Relaxed crystal structures

Co3Zn4 (R-3m), relaxed in r2SCAN:
{"group": "R-3m", "cell": {"a": 2.599, "c": 44.568}, "sites": [["Co", "3a", 0, 0, 0], ["Co", "6c", 0, 0, 0.1453], ["Zn", "6c", 0, 0, 0.2872], ["Zn", "6c", 0, 0, 0.4315]]}

Co3Pd4 (I4/mmm), relaxed in r2SCAN:
{"group": "I4/mmm", "cell": {"a": 2.774, "c": 24.237}, "sites": [["Co", "2a", 0, 0, 0], ["Co", "4e", 0, 0, 0.4428], ["Pd", "4e", 0, 0, 0.1274], ["Pd", "4e", 0, 0, 0.2907]]}

Co3Ni4 (I4/mmm), relaxed in r2SCAN:
{"group": "I4/mmm", "cell": {"a": 2.438, "c": 24.962}, "sites": [["Co", "2a", 0, 0, 0], ["Co", "4e", 0, 0, 0.1437], ["Ni", "4e", 0, 0, 0.2857], ["Ni", "4e", 0, 0, 0.4281]]}

Co3Ni4 (Immm), relaxed in r2SCAN:
{"group": "Immm", "cell": {"a": 2.437, "b": 3.574, "c": 17.056}, "sites": [["Co", "2a", 0, 0, 0], ["Co", "4i", 0, 0, 0.1428], ["Ni", "4i", 0, 0, 0.2861], ["Ni", "4i", 0, 0, 0.4288]]}

Co3Ni4 (Cmcm), relaxed in r2SCAN:
{"group": "Cmcm", "cell": {"a": 2.443, "b": 30.323, "c": 4.007}, "sites": [["Co", "4c", 0, 0.0228, 0.25], ["Co", "4c", 0, 0.1661, 0.25], ["Co", "4c", 0, 0.8794, 0.25], ["Ni", "4c", 0, 0.3085, 0.25], ["Ni", "4c", 0, 0.4511, 0.25], ["Ni", "4c", 0, 0.5944, 0.25], ["Ni", "4c", 0, 0.7373, 0.25]]}
